Relaxed point defects in In2STe (R3m)

Each is one defect in a periodic cell, named by the atoms that it adds and removes. Nearby atoms may have rearranged, and its site needn't be the most stable one. Unless it was free, the lattice is the bulk crystal's, which may come from another functional.

One interstitial Te atom (In24S12Te13, charge +2), relaxed in r2SCAN+rVV10:
49
Lattice="-8.1909 2.3645 -8.4674 -2.0477 -8.2758 -8.4674 -10.2386 1.1823 8.4674" pbc="T T T"
In -10.191 -5.895 -14.145
Te -10.31 -3.43 -12.749
Te -8.154 -6.472 -12.251
S -8.216 -2.557 -9.716
S -6.056 -6.029 -9.566
S -12.216 -2.395 -9.581
S -10.238 -5.993 -9.488
In -8.129 -4.85 -8.515
In -16.353 -4.809 -8.513
In -12.278 -4.766 -8.503
In -14.276 -1.372 -8.456
In -10.149 -1.264 -8.509
Te -5.631 -0.629 -6.622
In -4.16 -4.911 -5.938
In -16.354 -4.769 -5.723
In -8.101 -4.779 -5.727
In -12.252 -4.737 -5.728
In -14.28 -1.196 -5.703
In -10.135 -1.185 -5.728
In -12.22 2.316 -5.626
Te -4.328 -2.258 -4.784
Te -12.218 -2.379 -4.268
Te -14.307 -5.933 -4.226
Te -10.194 -5.889 -4.211
Te -6.07 -5.924 -4.198
Te -16.325 -2.343 -4.218
Te -14.289 1.144 -4.189
Te -10.142 1.143 -4.181
Te -8.502 -2.608 -3.933
In -6.466 -0.879 -3.363
S -14.108 -1.368 -1.377
S -16.343 2.287 -1.176
S -12.152 -4.854 -1.117
S -8.117 -4.812 -1.095
S -1.973 -1.261 -1.085
S -10.189 -1.232 -1.088
S -12.265 2.319 -1.103
S -6.093 -1.209 -0.852
In -16.275 -0.271 -0.749
In -14.205 -3.656 -0.219
In -12.267 -0.053 -0.095
In -10.151 -3.606 -0.036
In -18.339 3.437 -0.019
In -8.304 -0.012 0.126
In -3.894 -0.024 0.071
In -10.197 -3.561 2.747
In -12.113 0.053 2.683
In -8.189 -0.025 2.885
Te -10.262 -1.235 4.32

One interstitial Te atom (In24S12Te13, charge +4), relaxed in r2SCAN+rVV10:
49
Lattice="-8.1909 2.3645 -8.4674 -2.0477 -8.2758 -8.4674 -10.2386 1.1823 8.4674" pbc="T T T"
In -10.248 -5.947 -13.622
Te -10.231 -3.43 -12.482
S -6.114 -5.957 -9.57
S -10.24 -5.949 -9.644
S -12.26 -2.358 -9.61
S -8.187 -2.39 -9.557
In -8.209 -4.79 -8.641
In -16.333 -4.707 -8.618
In -12.285 -4.737 -8.624
In -4.148 -4.754 -8.456
In -10.229 -1.275 -8.46
In -6.139 -1.286 -8.483
In -14.266 -1.18 -8.508
In -8.158 2.266 -7.901
In -12.28 -4.639 -5.851
In -7.933 -4.581 -5.866
In -16.667 -4.611 -5.838
In -18.501 -1.437 -5.782
In -14.304 -1.197 -5.72
In -10.261 -1.187 -5.652
In -6.131 -1.162 -5.676
In -12.284 2.346 -5.654
In -4.08 -4.761 -5.649
Te -10.165 -5.9 -4.358
Te -14.383 -5.86 -4.323
Te -6.174 -5.911 -4.179
Te -16.373 -2.369 -4.218
Te -12.297 -2.418 -4.173
Te -8.184 -2.385 -4.203
Te -4.082 -2.37 -4.202
Te -14.357 1.152 -4.187
Te -10.369 1.095 -4.031
Te -5.982 1.11 -4.035
S -12.306 2.347 -1.158
S -8.148 -4.707 -1.125
S -14.365 -1.255 -1.125
S -10.238 -1.218 -1.142
S -6.081 -1.214 -1.136
S -12.243 -4.945 -0.851
S -1.894 -1.135 -0.864
S -16.507 2.38 -0.909
In -8.15 -0.04 -0.15
In -10.158 -3.524 -0.117
In -12.313 -0.034 -0.131
In -4.122 -0.001 0.012
In -8.068 -0.059 2.612
In -12.398 -0.027 2.635
Te -10.23 -1.195 4.076
Te -10.238 1.223 5.7

One interstitial Te atom (In24S12Te13, charge -2), relaxed in r2SCAN+rVV10:
49
Lattice="-8.1909 2.3645 -8.4674 -2.0477 -8.2758 -8.4674 -10.2386 1.1823 8.4674" pbc="T T T"
In -10.264 -5.855 -16.729
In -10.067 -6.009 -13.944
Te -10.327 -3.611 -12.561
S -10.362 -5.863 -9.468
S -14.323 -5.616 -9.517
S -8.131 -2.299 -9.477
S -12.258 -2.258 -9.379
S -6.337 -6.035 -9.159
In -16.419 -4.656 -8.385
In -8.308 -4.682 -8.424
In -12.317 -4.616 -8.36
In -10.15 -1.142 -8.4
In -14.351 -1.153 -8.315
Te -3.633 -3.563 -6.999
In -4.136 -6.305 -6.679
In -8.208 -4.679 -5.667
In -16.431 -4.673 -5.57
In -12.287 -4.659 -5.57
In -6.131 -1.156 -5.641
In -10.162 -1.119 -5.623
In -14.416 -1.108 -5.532
In -12.389 2.268 -5.547
Te -6.023 -5.816 -4.413
Te -3.982 -2.548 -4.426
Te -10.23 -5.871 -4.139
Te -16.525 -2.275 -4.129
Te -12.258 -2.254 -4.137
Te -8.158 -2.348 -4.102
Te -10.229 1.191 -4.078
Te -14.341 -5.749 -3.992
Te -14.475 1.253 -4.043
Te -5.979 1.066 -3.932
In -14.378 -3.42 -1.794
S -14.281 -0.537 -1.318
S -11.989 -4.888 -1.054
S -6.208 -1.252 -1.02
S -2.046 -1.177 -0.951
S -10.295 -1.124 -0.961
S -16.399 2.477 -0.966
S -8.139 -4.678 -0.944
In -8.225 0.029 0.002
In -16.289 0.119 0.03
In -12.298 0.255 -0.026
In -10.253 -3.525 0.089
In -4.162 -0.138 0.153
In -10.5 -3.484 2.836
In -8.186 0.073 2.769
In -12.244 0.29 2.773
Te -10.289 -1.069 4.243

One interstitial Te atom (In24S12Te13, charge -4), loosely relaxed in r2SCAN+rVV10:
49
Lattice="-8.1909 2.3645 -8.4674 -2.0477 -8.2758 -8.4674 -10.2386 1.1823 8.4674" pbc="T T T"
In -10.118 -5.865 -14.022
Te -10.425 -3.347 -12.859
S -8.681 -2.662 -9.714
S -6.697 -6.175 -9.603
S -14.27 -5.699 -9.546
S -10.473 -6.016 -9.294
S -12.313 -2.366 -9.236
In -8.403 -4.785 -8.412
In -20.337 -4.695 -8.316
In -16.172 -4.588 -8.321
In -10.152 -1.191 -8.336
In -12.397 -4.725 -8.2
In -14.258 -1.158 -8.181
In -6.942 -0.784 -6.852
In -4.105 -5.558 -6.656
Te -4.491 -2.62 -6.487
In -8.155 -4.616 -5.676
In -10.152 -1.181 -5.566
In -12.278 2.339 -5.592
In -16.222 -4.784 -5.539
In -12.338 -4.746 -5.386
In -14.335 -1.164 -5.396
Te -6.04 0.876 -4.459
Te -5.97 -5.791 -4.402
Te -7.998 -2.285 -4.226
Te -10.116 -5.883 -4.1
Te -10.179 1.223 -4.107
Te -16.493 -2.346 -4.036
Te -12.185 -2.291 -4.011
Te -14.311 1.254 -3.961
Te -4.079 -2.287 -3.723
Te -14.319 -5.604 -3.574
In -16.508 -0.027 -1.908
S -11.735 -4.873 -1.08
In -14.296 -3.873 -1.145
S -14.077 -1.328 -0.997
S -10.006 -1.256 -1.038
S -7.961 -4.633 -0.936
S -6.102 -1.279 -0.907
S -1.983 -1.158 -0.897
S -16.134 2.44 -0.642
In -12.123 0.063 0.029
In -10.011 -3.524 0.094
In -4.107 -0.013 0.102
In -8.122 -0.088 0.162
In -10.251 -3.414 2.846
In -8.19 0.003 2.935
In -12.587 0.479 2.902
Te -10.428 -1.006 4.262

One interstitial Te atom (In24S12Te13, charge +3, atomic moments summing to 0.6 μB), relaxed in r2SCAN+rVV10:
49
Lattice="-8.1909 2.3645 -8.4674 -2.0477 -8.2758 -8.4674 -10.2386 1.1823 8.4674" pbc="T T T"
In -10.27 -5.96 -13.704
Te -10.222 -3.457 -12.524
S -6.113 -5.954 -9.552
S -10.234 -5.94 -9.632
S -12.259 -2.347 -9.604
S -8.166 -2.396 -9.52
In -8.205 -4.791 -8.608
In -16.328 -4.696 -8.57
In -12.289 -4.733 -8.624
In -10.218 -1.263 -8.468
In -4.12 -4.762 -8.449
In -6.089 -1.337 -8.399
In -8.088 2.245 -7.978
In -12.343 -4.636 -5.865
In -7.947 -4.596 -5.825
In -16.634 -4.537 -5.822
In -18.455 -1.483 -5.795
In -14.337 -1.178 -5.719
In -10.257 -1.183 -5.666
In -12.285 2.344 -5.665
In -4.074 -4.735 -5.648
In -6.119 -1.195 -5.615
Te -10.225 -5.889 -4.389
Te -14.478 -5.791 -4.425
Te -6.151 -5.922 -4.176
Te -12.312 -2.4 -4.205
Te -8.21 -2.39 -4.175
Te -16.381 -2.303 -4.151
Te -14.372 1.184 -4.195
Te -4.056 -2.375 -4.146
Te -6.015 1.143 -4.073
Te -10.368 1.098 -4.046
S -8.147 -4.714 -1.163
S -14.349 -1.277 -1.125
S -10.243 -1.223 -1.126
S -6.086 -1.209 -1.134
S -12.305 2.35 -1.146
S -12.243 -4.924 -0.865
S -1.886 -1.143 -0.9
S -16.386 2.267 -0.831
In -8.158 -0.038 -0.154
In -10.154 -3.548 -0.121
In -12.32 -0.034 -0.119
In -6.1 -3.551 -0.047
In -4.108 -0.007 0.002
In -8.094 -0.052 2.607
In -12.436 0.021 2.644
Te -10.262 -1.194 4.056
Te -10.226 1.166 5.675

One interstitial Te atom (In24S12Te13, charge -1, atomic moments summing to 0.6 μB), loosely relaxed in r2SCAN+rVV10:
49
Lattice="-8.1909 2.3645 -8.4674 -2.0477 -8.2758 -8.4674 -10.2386 1.1823 8.4674" pbc="T T T"
In -10.268 -5.875 -16.751
In -10.11 -5.993 -13.944
Te -10.312 -3.605 -12.537
S -10.311 -5.857 -9.471
S -14.315 -5.629 -9.522
S -8.139 -2.3 -9.475
S -12.269 -2.256 -9.396
S -6.245 -6.02 -9.176
In -8.257 -4.675 -8.419
In -16.411 -4.647 -8.395
In -12.292 -4.616 -8.384
In -10.17 -1.147 -8.398
In -14.368 -1.155 -8.338
Te -3.691 -3.533 -7.011
In -4.127 -6.259 -6.592
In -8.189 -4.691 -5.659
In -16.425 -4.674 -5.588
In -12.277 -4.658 -5.595
In -6.139 -1.158 -5.641
In -14.418 -1.112 -5.556
In -10.159 -1.125 -5.612
In -12.365 2.275 -5.546
Te -6.025 -5.831 -4.359
Te -4.001 -2.573 -4.415
Te -10.229 -5.859 -4.14
Te -8.157 -2.355 -4.103
Te -16.487 -2.3 -4.1
Te -12.28 -2.266 -4.136
Te -10.235 1.181 -4.059
Te -14.471 1.254 -4.082
Te -14.337 -5.75 -4.017
Te -6.001 1.089 -3.97
In -14.374 -3.408 -1.809
S -14.277 -0.594 -1.316
S -12.093 -4.85 -1.023
S -8.183 -4.669 -0.956
S -6.201 -1.242 -1.024
S -2.045 -1.181 -0.965
S -10.295 -1.125 -0.952
S -16.391 2.472 -0.97
In -8.212 0.037 0.004
In -16.306 0.116 0.029
In -12.286 0.259 -0.026
In -10.278 -3.514 0.101
In -4.149 -0.137 0.138
In -8.205 0.087 2.77
In -12.248 0.257 2.785
In -10.478 -3.497 2.864
Te -10.282 -1.079 4.26

One interstitial Te atom (In24S12Te13, charge -3, atomic moments summing to 0.6 μB), relaxed in r2SCAN+rVV10:
49
Lattice="-8.1909 2.3645 -8.4674 -2.0477 -8.2758 -8.4674 -10.2386 1.1823 8.4674" pbc="T T T"
In -10.148 -5.797 -14.032
Te -10.436 -3.295 -12.808
S -8.68 -2.654 -9.681
S -6.605 -6.145 -9.622
S -14.283 -5.804 -9.468
S -10.418 -6.021 -9.37
S -12.364 -2.372 -9.295
In -8.37 -4.789 -8.43
In -10.207 -1.206 -8.362
In -20.351 -4.72 -8.327
In -12.341 -4.736 -8.264
In -16.188 -4.574 -8.319
In -14.297 -1.161 -8.212
In -7.036 -0.669 -6.804
In -4.109 -5.432 -6.56
Te -4.691 -2.569 -6.49
In -8.114 -4.582 -5.687
In -10.17 -1.18 -5.593
In -12.255 2.353 -5.631
In -16.257 -4.72 -5.538
In -12.236 -4.727 -5.469
In -14.335 -1.177 -5.434
Te -5.971 -5.805 -4.369
Te -6.067 0.944 -4.439
Te -8.033 -2.262 -4.196
Te -10.077 -5.87 -4.107
Te -10.175 1.23 -4.138
Te -16.455 -2.353 -4.012
Te -12.202 -2.323 -4.043
Te -14.258 1.233 -4.002
Te -14.255 -5.701 -3.772
Te -4.112 -2.223 -3.792
In -16.449 -0.045 -1.793
S -11.785 -4.898 -1.125
S -14.003 -1.386 -1.05
In -14.259 -3.93 -1.011
S -8.022 -4.629 -0.944
S -6.151 -1.26 -0.91
S -10.131 -1.198 -0.93
S -2.002 -1.17 -0.936
S -16.135 2.488 -0.666
In -10.09 -3.536 0.096
In -12.231 0.04 0.142
In -4.124 -0.028 0.061
In -8.161 -0.059 0.156
In -10.235 -3.452 2.869
In -8.115 0.032 2.922
In -12.401 0.214 3.018
Te -10.236 -1.08 4.365

One interstitial S atom (In24S13Te12, charge +2), relaxed in r2SCAN+rVV10:
49
Lattice="-8.1909 2.3645 -8.4674 -2.0477 -8.2758 -8.4674 -10.2386 1.1823 8.4674" pbc="T T T"
In -10.149 -5.951 -14.279
Te -10.2 -3.544 -12.852
S -6.239 -5.936 -9.7
S -8.288 -2.376 -9.648
S -10.235 -5.892 -9.519
S -12.386 -2.364 -9.093
In -16.381 -4.713 -8.548
In -8.184 -4.697 -8.506
In -12.297 -4.896 -8.371
In -10.155 -1.138 -8.378
In -3.964 -4.938 -6.129
In -6.292 -1.067 -5.959
In -16.339 -4.663 -5.758
In -8.138 -4.605 -5.69
In -12.189 2.294 -5.734
In -12.27 -4.725 -5.601
In -10.186 -1.134 -5.603
In -14.349 -1.059 -5.511
S -4.179 -2.427 -5.346
Te -6.057 1.137 -4.285
Te -14.376 -5.98 -4.234
Te -10.138 -5.84 -4.183
Te -16.417 -2.344 -4.172
Te -12.261 -2.322 -4.175
Te -8.065 -2.267 -4.165
Te -10.146 1.278 -4.182
Te -5.943 -5.687 -4.139
Te -14.271 1.387 -4.123
Te -4.442 -3.493 -3.02
S -12.241 -4.757 -1.251
S -14.357 -1.159 -1.212
S -10.202 -1.166 -1.151
S -16.368 2.412 -1.227
S -8.146 -4.689 -1.101
S -2.124 -1.215 -1.107
S -12.265 2.378 -1.111
S -6.16 -1.139 -0.973
In -14.359 -3.588 -0.403
In -16.45 0.032 -0.251
In -12.28 -0.019 -0.156
In -10.243 -3.536 -0.125
In -4.102 0.069 -0.067
In -8.228 0.037 0.024
In -6.322 -3.446 0.201
In -12.222 0.027 2.623
In -10.172 -3.506 2.666
In -8.227 0.053 2.819
Te -10.312 -1.186 4.251
In -10.229 1.174 8.32

One interstitial S atom (In24S13Te12, charge -2), relaxed in r2SCAN+rVV10:
49
Lattice="-8.1909 2.3645 -8.4674 -2.0477 -8.2758 -8.4674 -10.2386 1.1823 8.4674" pbc="T T T"
In -10.185 -5.842 -14.104
Te -10.195 -3.555 -12.479
S -8.268 -2.319 -9.664
S -10.33 -5.969 -9.622
S -6.111 -6.036 -9.625
S -12.311 -2.381 -9.483
In -12.251 -4.765 -8.451
In -8.142 -4.724 -8.522
In -4.149 -4.69 -8.476
In -10.21 -1.2 -8.503
In -6.141 -1.244 -8.48
In -16.44 -4.759 -8.421
In -14.349 -1.198 -8.439
S -6.181 -3.553 -7.233
In -12.228 -4.755 -5.666
In -8.289 -4.773 -5.712
In -4.03 -4.788 -5.681
In -14.334 -1.177 -5.67
In -10.167 -1.201 -5.726
In -6.116 -1.087 -5.679
In -16.447 -4.758 -5.628
In -18.482 -1.212 -5.629
Te -10.232 1.177 -4.254
Te -14.328 -5.906 -4.216
Te -6.159 -5.929 -4.189
Te -16.361 -2.357 -4.177
Te -8.178 -2.368 -4.177
Te -4.085 -2.373 -4.159
Te -12.25 -2.349 -4.233
Te -14.318 1.198 -4.213
Te -10.289 -5.936 -4.034
Te -6.165 1.237 -4.035
S -14.234 -1.127 -1.153
S -12.252 -4.733 -1.117
S -16.384 2.423 -1.109
S -8.21 -4.741 -0.984
S -10.225 -1.204 -0.987
S -6.162 -1.212 -1.029
S -1.992 -1.173 -1.014
S -12.302 2.381 -0.983
In -12.225 -7.045 0.015
In -10.293 -3.577 0.041
In -12.294 -0.006 0.019
In -8.189 0.037 0.01
In -4.077 -0.019 -0.026
In -12.312 -0.022 2.798
In -4.087 0.029 2.751
In -8.172 0.08 2.798
Te -10.21 -1.17 4.25

One interstitial S atom (In24S13Te12, charge -4), loosely relaxed in r2SCAN+rVV10:
49
Lattice="-8.1909 2.3645 -8.4674 -2.0477 -8.2758 -8.4674 -10.2386 1.1823 8.4674" pbc="T T T"
In -10.157 -5.626 -13.94
Te -10.325 -3.385 -12.333
S -6.178 -6.05 -9.587
S -8.147 -2.427 -9.626
S -10.255 -6.003 -9.533
S -12.254 -2.398 -9.458
In -8.158 -4.802 -8.564
In -12.224 -4.751 -8.469
In -16.285 -4.804 -8.362
In -14.282 -1.252 -8.414
In -10.094 -1.226 -8.406
In -8.032 2.204 -8.231
S -5.266 -1.788 -6.792
In -7.302 -0.445 -6.23
In -8.112 -4.602 -5.786
In -12.223 -4.799 -5.701
In -3.805 -4.141 -5.722
In -16.405 -4.878 -5.583
In -10.269 -1.319 -5.629
In -14.363 -1.199 -5.643
Te -5.92 -5.793 -4.556
Te -14.237 1.243 -4.271
Te -10.247 1.169 -4.276
Te -14.245 -6.03 -4.244
Te -10.096 -5.863 -4.216
Te -12.35 -2.46 -4.17
Te -16.399 -2.422 -4.191
Te -8.153 -2.373 -4.133
Te -6.176 1.151 -4.08
Te -4.12 -2.235 -3.557
S -13.99 -1.229 -1.44
S -16.235 2.394 -1.085
S -12.099 -4.933 -1.03
S -10.237 -1.338 -0.95
S -6.231 -1.29 -1.006
S -1.84 -1.241 -0.954
S -12.222 2.384 -1.009
S -8.129 -4.813 -0.922
In -16.124 -0.13 -0.625
In -4.067 -0.13 -0.181
In -14.218 -3.573 -0.088
In -8.233 -0.077 0.038
In -10.24 -3.678 0.119
In -12.278 -0.06 0.105
In -4.021 0.016 2.601
In -8.215 0.022 2.812
In -10.377 -3.544 2.921
In -12.509 -0.311 2.932
Te -10.152 -1.171 4.395

One interstitial S atom (In24S13Te12, charge +1, atomic moments summing to 0.6 μB), relaxed in r2SCAN+rVV10:
49
Lattice="-8.1909 2.3645 -8.4674 -2.0477 -8.2758 -8.4674 -10.2386 1.1823 8.4674" pbc="T T T"
In -10.214 -5.891 -14.207
Te -10.285 -3.465 -12.797
S -6.202 -5.953 -9.66
S -8.228 -2.37 -9.659
S -10.243 -5.911 -9.575
S -12.287 -2.355 -9.043
In -16.376 -4.72 -8.547
In -8.19 -4.715 -8.547
In -12.287 -4.906 -8.417
In -10.062 -1.115 -8.366
In -4.083 -4.825 -6.041
In -6.267 -1.105 -5.915
In -16.377 -4.696 -5.761
In -8.194 -4.685 -5.755
In -12.299 -4.753 -5.645
In -14.384 -1.096 -5.584
In -10.12 -1.143 -5.6
S -4.116 -2.353 -5.24
Te -6.062 -5.822 -4.324
Te -12.262 -2.336 -4.26
Te -6.107 1.143 -4.28
Te -14.397 -5.977 -4.242
Te -10.191 -5.867 -4.205
Te -16.439 -2.372 -4.2
Te -8.04 -2.365 -4.184
Te -14.351 1.293 -4.164
Te -10.216 1.251 -4.199
Te -4.11 -3.272 -2.848
S -12.239 -4.735 -1.226
S -14.338 -1.161 -1.213
S -10.202 -1.185 -1.17
S -16.375 2.411 -1.177
S -12.275 2.39 -1.155
S -8.169 -4.709 -1.111
S -6.168 -1.157 -1.028
S -2.03 -1.162 -1.038
In -14.344 -3.579 -0.318
In -16.407 0.022 -0.214
In -12.264 -0.006 -0.192
In -12.25 -7.047 -0.067
In -10.246 -3.537 -0.104
In -8.215 0.025 -0.01
In -4.104 0.016 -0.014
In -6.299 -3.463 0.125
In -12.201 0.059 2.577
In -10.221 -3.512 2.691
In -8.245 0.041 2.783
In -4.097 0.006 2.763
Te -10.329 -1.166 4.229

One interstitial S atom (In24S13Te12, charge -1, atomic moments summing to 0.6 μB), relaxed in r2SCAN+rVV10:
49
Lattice="-8.1909 2.3645 -8.4674 -2.0477 -8.2758 -8.4674 -10.2386 1.1823 8.4674" pbc="T T T"
In -10.239 -5.901 -14.17
Te -10.246 -3.541 -12.657
S -6.142 -6.047 -9.661
S -10.281 -5.937 -9.597
S -12.283 -2.375 -9.512
S -8.175 -2.38 -9.492
In -8.13 -4.805 -8.46
In -16.421 -4.744 -8.453
In -12.245 -4.747 -8.467
In -10.209 -1.208 -8.477
In -14.326 -1.203 -8.446
S -5.932 -3.681 -7.128
In -8.281 -4.826 -5.666
In -16.453 -4.741 -5.664
In -12.263 -4.724 -5.691
In -14.341 -1.186 -5.675
In -10.221 -1.192 -5.705
In -6.097 -1.057 -5.673
In -4.223 -4.658 -5.479
Te -14.342 -5.905 -4.252
Te -16.387 -2.357 -4.19
Te -12.273 -2.353 -4.206
Te -8.164 -2.371 -4.249
Te -14.335 1.197 -4.239
Te -10.245 1.179 -4.232
Te -6.239 -5.987 -4.052
Te -10.334 -5.92 -4.06
Te -6.199 1.275 -4.084
Te -4.095 -2.247 -4.043
S -14.236 -1.1 -1.209
S -12.246 -4.742 -1.069
S -16.366 2.4 -1.131
S -8.184 -4.731 -1.027
S -10.215 -1.186 -1.03
S -6.163 -1.198 -1
S -1.998 -1.198 -1.032
S -12.285 2.363 -0.979
In -14.378 -3.51 -0.158
In -10.233 -3.547 0.008
In -16.298 -0.016 0.002
In -12.282 -0.024 0.007
In -8.199 0.044 0.019
In -4.067 -0.022 -0.019
In -18.372 3.533 -0.016
In -10.253 -3.541 2.785
In -12.325 -0.04 2.79
In -4.089 0.042 2.761
In -8.215 0.068 2.808
Te -10.243 -1.186 4.271

One interstitial S atom (In24S13Te12, charge -3, atomic moments summing to 0.6 μB), loosely relaxed in r2SCAN+rVV10:
49
Lattice="-8.1909 2.3645 -8.4674 -2.0477 -8.2758 -8.4674 -10.2386 1.1823 8.4674" pbc="T T T"
In -10.25 -5.674 -13.982
Te -10.294 -3.355 -12.473
S -10.246 -6.051 -9.487
S -6.055 -6.017 -9.425
S -12.362 -2.467 -9.439
S -8.215 -2.488 -9.397
In -8.173 -4.852 -8.481
In -12.306 -4.848 -8.472
In -14.369 -1.285 -8.352
In -10.233 -1.265 -8.428
In -16.496 -5.073 -8.317
In -4.004 -4.785 -8.32
In -8.139 2.158 -8.273
In -7.129 -0.367 -6.633
In -12.269 -4.787 -5.719
In -8.123 -4.794 -5.728
In -10.144 -1.282 -5.664
In -16.438 -4.748 -5.575
In -14.316 -1.249 -5.56
In -12.189 2.299 -5.613
In -4.162 -4.49 -5.535
In -18.408 -1.182 -5.542
Te -7.819 -2.331 -4.525
Te -14.299 -5.954 -4.212
Te -6.121 -5.983 -4.151
Te -10.182 -5.825 -4.176
Te -12.192 -2.455 -4.195
Te -6.213 1.159 -4.173
Te -10.177 1.09 -4.136
Te -14.286 1.165 -4.105
Te -16.364 -2.386 -4.017
Te -4.141 -2.282 -3.92
S -13.837 -1.65 -1.355
In -16.013 0.034 -1.412
S -16.444 2.781 -1.33
S -2.024 -1.235 -0.97
S -8.159 -4.799 -0.914
S -10.109 -1.311 -0.936
S -6.122 -1.257 -0.902
S -12.29 2.192 -0.93
S -12.245 -4.838 -0.834
In -10.18 -3.662 0.123
In -12.338 -0.222 0.114
In -8.17 -0.089 0.124
In -4.047 -0.088 0.079
S -15 0.559 0.959
In -12.413 -0.146 2.897
In -8.181 0.025 2.909
Te -10.197 -1.163 4.402

In in place of one Te atom (In25S12Te11, charge +1), relaxed in r2SCAN+rVV10:
48
Lattice="-8.1909 2.3645 -8.4674 -2.0477 -8.2758 -8.4674 -10.2386 1.1823 8.4674" pbc="T T T"
In -10.223 -5.882 -14.031
Te -10.303 -3.457 -12.649
S -10.262 -5.921 -9.803
S -6.12 -5.937 -9.606
S -12.31 -2.335 -9.563
S -8.209 -2.328 -9.628
In -8.244 -4.751 -8.679
In -12.25 -4.755 -8.621
In -4.144 -4.718 -8.49
In -6.164 -1.275 -8.454
In -10.242 -1.166 -8.537
In -14.292 -1.154 -8.433
In -16.283 -4.782 -8.273
In -8.248 2.345 -8.329
In -8.66 -4.981 -5.913
In -11.899 -4.887 -5.846
In -10.237 -1.143 -5.754
In -4.216 -4.703 -5.698
In -6.221 -1.316 -5.659
In -14.378 -1.197 -5.644
In -16.273 -4.755 -5.515
Te -6.399 -5.899 -4.358
Te -8.339 -2.619 -4.307
Te -12.218 -2.48 -4.3
Te -14.43 1.327 -4.32
Te -14.035 -5.877 -4.233
Te -4.083 -2.356 -4.18
Te -6.119 1.088 -4.182
Te -10.27 1.162 -4.169
Te -16.389 -2.356 -4.09
In -10.069 -6.003 -2.804
S -14.329 -1.179 -1.07
S -10.27 -1.215 -1.089
S -6.139 -1.214 -1.107
S -2.006 -1.159 -1.104
S -12.323 2.349 -1.078
S -8.228 -4.767 -0.884
S -12.222 -4.744 -0.948
S -16.354 2.394 -0.867
In -8.202 0.047 -0.175
In -4.084 -0.017 -0.07
In -12.281 -0.003 0.004
In -10.242 -3.469 0.152
In -8.166 0.423 2.6
In -4.064 -0.027 2.711
In -12.283 0.005 2.795
In -10.212 -3.431 2.92
Te -10.062 -0.942 4.246

In in place of one Te atom (In25S12Te11, charge +3), loosely relaxed in r2SCAN+rVV10:
48
Lattice="-8.1909 2.3645 -8.4674 -2.0477 -8.2758 -8.4674 -10.2386 1.1823 8.4674" pbc="T T T"
In -10.215 -5.874 -14.028
Te -10.288 -3.468 -12.614
S -10.252 -5.919 -9.744
S -6.137 -5.91 -9.554
S -8.195 -2.351 -9.574
S -12.294 -2.34 -9.587
In -12.242 -4.728 -8.653
In -8.242 -4.748 -8.64
In -10.241 -1.135 -8.537
In -16.321 -4.735 -8.317
In -8.244 2.345 -8.341
In -8.585 -4.997 -5.822
In -12.08 -4.742 -5.818
In -4.176 -4.707 -5.677
In -14.402 -1.215 -5.686
In -6.19 -1.228 -5.673
In -10.233 -1.126 -5.746
In -12.213 2.324 -5.731
In -16.328 -4.717 -5.535
In -18.405 -1.083 -5.529
Te -6.332 -5.921 -4.312
Te -8.295 -2.578 -4.337
Te -12.237 -2.397 -4.252
Te -14.366 1.262 -4.294
Te -14.113 -5.848 -4.197
Te -4.103 -2.352 -4.179
Te -16.378 -2.342 -4.076
Te -6.123 1.122 -4.14
Te -10.229 1.162 -4.135
In -10.246 -5.924 -2.864
S -14.316 -1.157 -1.062
S -6.149 -1.18 -1.085
S -1.997 -1.146 -1.135
S -12.179 -4.757 -0.993
S -8.293 -4.768 -1
S -10.242 -1.191 -1.041
S -12.304 2.374 -1.039
S -16.362 2.483 -0.994
In -4.056 -0.016 -0.052
In -8.194 0.052 -0.142
In -14.357 -3.515 -0.03
In -6.129 -3.532 -0.033
In -16.381 -0.017 -0.032
In -12.279 0.01 0.04
In -10.231 -3.474 0.16
In -8.115 0.334 2.694
In -12.273 0.022 2.842
Te -10.077 -0.975 4.292

In in place of one Te atom (In25S12Te11, charge -1), relaxed in r2SCAN+rVV10:
48
Lattice="-8.1909 2.3645 -8.4674 -2.0477 -8.2758 -8.4674 -10.2386 1.1823 8.4674" pbc="T T T"
In -10.275 -5.886 -16.834
In -10.295 -5.89 -14.052
Te -10.184 -3.464 -12.665
S -10.262 -5.82 -9.674
S -6.095 -5.922 -9.596
S -12.298 -2.275 -9.554
S -8.187 -2.29 -9.627
In -12.316 -4.695 -8.479
In -8.188 -4.694 -8.492
In -10.219 -1.153 -8.536
In -6.176 -1.213 -8.477
In -16.342 -4.737 -8.372
In -10.224 -1.289 -5.76
In -8.341 -5.256 -5.698
In -12.105 -5.171 -5.69
In -4.081 -4.704 -5.719
In -6.215 -1.311 -5.672
In -12.269 2.321 -5.685
In -16.433 -4.724 -5.604
In -14.33 -1.132 -5.63
Te -8.278 -2.702 -4.325
Te -12.248 -2.582 -4.341
Te -14.451 1.345 -4.26
Te -6.005 -5.966 -4.182
Te -14.383 -5.896 -4.16
Te -4.086 -2.368 -4.184
Te -10.272 1.037 -4.193
Te -6.21 1.087 -4.19
Te -16.377 -2.333 -4.149
In -10.125 -5.791 -3.076
S -14.349 -1.16 -1.085
S -10.27 -1.158 -1.081
S -6.136 -1.14 -1.076
S -2.02 -1.135 -1.063
S -12.368 2.364 -1.101
S -12.232 -4.698 -0.98
S -8.189 -4.708 -0.953
S -16.393 2.433 -0.966
In -8.207 0.127 -0.076
In -14.376 -3.514 -0.033
In -6.086 -3.464 0.039
In -12.309 0.034 -0.012
In -4.087 0.032 -0.016
In -10.215 -3.438 0.095
In -8.188 0.719 2.658
In -12.309 0.035 2.789
In -10.168 -3.375 2.867
Te -10.086 -0.924 4.202
